Relaxed structures from a DFT study of PH3 adsorbed on a free monolayer of WS2

They can include metastable forms and reference structures, such as a clean host or a free molecule. Learned potentials proposed many of the starting structures, and made any amorphous part.

A slab (H3PS32W16), relaxed in r2SCAN+rVV10 with the first atom held:
52
Lattice="12.6823 0 0 -6.3411 10.9832 0 0 0 20" pbc="T T F"
S 1.585 0.915 5
S 4.756 0.916 4.998
S 7.927 0.915 4.999
S 11.097 0.915 5
S 0 3.66 4.999
S 3.171 3.661 4.999
S 6.341 3.661 4.998
S 9.512 3.66 4.999
S -1.585 6.406 4.999
S 1.586 6.407 4.999
S 4.756 6.407 5
S 7.926 6.407 4.999
S -3.172 9.152 4.998
S 0.002 9.152 4.997
S 3.171 9.153 5
S 6.341 9.153 5
W 0 1.831 6.562
W 3.17 1.831 6.562
W 6.342 1.832 6.561
W 9.512 1.831 6.562
W -1.585 4.576 6.562
W 1.585 4.576 6.56
W 4.757 4.576 6.562
W 7.926 4.576 6.56
W -3.171 7.322 6.561
W 0 7.322 6.561
W 3.171 7.322 6.562
W 6.342 7.322 6.562
W -4.755 10.068 6.562
W -1.585 10.066 6.558
W 1.585 10.068 6.562
W 4.756 10.068 6.563
S 1.586 0.915 8.125
S 4.757 0.912 8.118
S 7.926 0.916 8.125
S 11.097 0.915 8.125
S 0.001 3.662 8.124
S 3.17 3.663 8.123
S 6.343 3.661 8.124
S 9.511 3.662 8.124
S -1.585 6.407 8.123
S 1.585 6.406 8.123
S 4.756 6.406 8.125
S 7.927 6.406 8.124
S -3.169 9.153 8.123
S -0.001 9.153 8.123
S 3.17 9.152 8.124
S 6.342 9.152 8.125
H 3.241 1.656 10.958
P 4.532 2.039 11.408
H 4.981 0.697 11.505
H 4.13 2.091 12.77

A slab (H3PS32W16), relaxed in r2SCAN+rVV10 with the first atom held:
52
Lattice="12.6823 0 0 -6.3411 10.9832 0 0 0 20" pbc="T T F"
S 1.585 0.915 5
S 4.755 0.915 5
S 7.926 0.915 5.001
S 11.095 0.915 5
S -0.001 3.661 5
S 3.17 3.66 5
S 6.34 3.66 5.001
S 9.511 3.661 5.001
S -1.586 6.406 5.001
S 1.585 6.406 5.001
S 4.755 6.406 5.001
S 7.926 6.406 5.001
S -3.171 9.152 5
S -0.001 9.152 5.001
S 3.17 9.152 5.001
S 6.34 9.151 5
W -0.002 1.831 6.561
W 3.171 1.831 6.564
W 6.34 1.83 6.563
W 9.511 1.83 6.563
W -1.586 4.576 6.564
W 1.585 4.575 6.562
W 4.755 4.575 6.563
W 7.926 4.576 6.564
W -3.171 7.321 6.563
W -0.001 7.321 6.563
W 3.17 7.321 6.563
W 6.34 7.321 6.563
W -4.757 10.066 6.561
W -1.586 10.068 6.562
W 1.585 10.068 6.563
W 4.755 10.067 6.563
S 1.583 0.914 8.12
S 4.756 0.915 8.126
S 7.925 0.915 8.126
S 11.097 0.915 8.125
S 0 3.66 8.126
S 3.17 3.661 8.126
S 6.34 3.66 8.126
S 9.511 3.66 8.126
S -1.586 6.406 8.126
S 1.585 6.406 8.125
S 4.755 6.406 8.126
S 7.926 6.406 8.126
S -3.171 9.153 8.125
S -0.001 9.152 8.125
S 3.17 9.152 8.125
S 6.341 9.152 8.125
H -3.566 10.953 11.108
P 2.682 1.357 11.392
H 1.267 1.319 11.494
H 2.87 1.167 12.788

A slab (H3PS32W16), relaxed in r2SCAN+rVV10 with the first atom held:
52
Lattice="12.6823 0 0 -6.3411 10.9832 0 0 0 20" pbc="T T F"
S 1.585 0.915 5
S 4.756 0.915 5
S 7.926 0.915 5
S 11.097 0.915 5
S 0 3.661 5
S 3.17 3.66 5
S 6.341 3.66 4.999
S 9.512 3.66 4.999
S -1.585 6.407 4.999
S 1.585 6.406 5
S 4.755 6.406 4.999
S 7.927 6.407 4.999
S -3.17 9.152 5
S 0 9.152 5
S 3.17 9.152 5
S 6.341 9.153 4.999
W 0 1.83 6.563
W 3.171 1.83 6.562
W 6.341 1.83 6.562
W 9.512 1.83 6.563
W -1.585 4.577 6.562
W 1.585 4.576 6.562
W 4.756 4.576 6.562
W 7.926 4.575 6.56
W -3.169 7.322 6.563
W -0.001 7.321 6.562
W 3.171 7.322 6.562
W 6.34 7.322 6.56
W -4.755 10.067 6.562
W -1.585 10.068 6.562
W 1.585 10.068 6.563
W 4.756 10.068 6.562
S 1.585 0.914 8.125
S 4.756 0.915 8.125
S 7.926 0.915 8.125
S 11.097 0.915 8.125
S 0 3.661 8.125
S 3.171 3.661 8.124
S 6.342 3.661 8.124
S 9.512 3.662 8.125
S -1.585 6.406 8.125
S 1.585 6.407 8.125
S 4.756 6.407 8.124
S 7.925 6.405 8.12
S -3.17 9.153 8.125
S 0 9.152 8.125
S 3.17 9.152 8.125
S 6.341 9.152 8.124
H 7.796 8.057 11.034
P -3.841 7.171 11.403
H 7.962 6.064 11.529
H -3.934 7.505 12.781
